Relaxed structures: Fm-3m Ca(100) on P4/nmm LaCuOS(001)

1 cell of Ca(100) on 1 of LaCuOS(001), with [01-1] along [100]; the film is strained by +0.9% and +0.9% in the plane and −1.4% along its normal. The learned potential PET-MAD placed the film on the substrate, for up to three pairs of terminations. DFT then relaxed up to 6 Å on each side of the interface, with the rest of the substrate held and the rest of the film rigid, and the same atoms of each slab alone.

The interface (Ca5Cu6La6O6S6), relaxed in r2SCAN+rVV10:
29
Lattice="3.9645 0 0 0 3.9645 0 0 0 50.4" pbc="T T F"
Cu 3.958 3.955 7.082
S 0.002 1.972 7.867
La 1.985 0.001 9.619
O 0.003 0 10.858
O 1.984 1.983 10.876
La 0.002 1.982 12.137
S 1.982 0 13.73
Cu 0 0 15.078
Cu 1.982 1.982 15.078
S 0 1.982 16.425
La 1.982 0 18.044
O 0 0 19.31
O 1.982 1.982 19.31
La 0 1.982 20.576
S 1.982 0 22.194
Cu 0 0 23.542
Cu 1.982 1.982 23.542
S 0 1.982 24.889
La 1.982 3.964 26.507
O 1.982 1.982 27.78
O 0 3.964 27.77
La 0 1.982 29.041
S 1.982 3.964 30.7
Cu 1.982 1.982 32.148
Ca 3.964 3.964 32.759
Ca 1.981 1.981 35.287
Ca 3.963 3.963 38.034
Ca 1.978 1.977 40.753
Ca 3.963 3.954 43.397

The strained slab of Fm-3m Ca(100) alone (Ca5), relaxed in r2SCAN+rVV10:
5
Lattice="3.9645 0 0 0 3.9645 0 0 0 24" pbc="T T F"
Ca 0.001 3.96 6.644
Ca 1.98 1.983 9.287
Ca 3.964 0.005 11.994
Ca 1.979 1.983 14.713
Ca 3.963 3.96 17.357
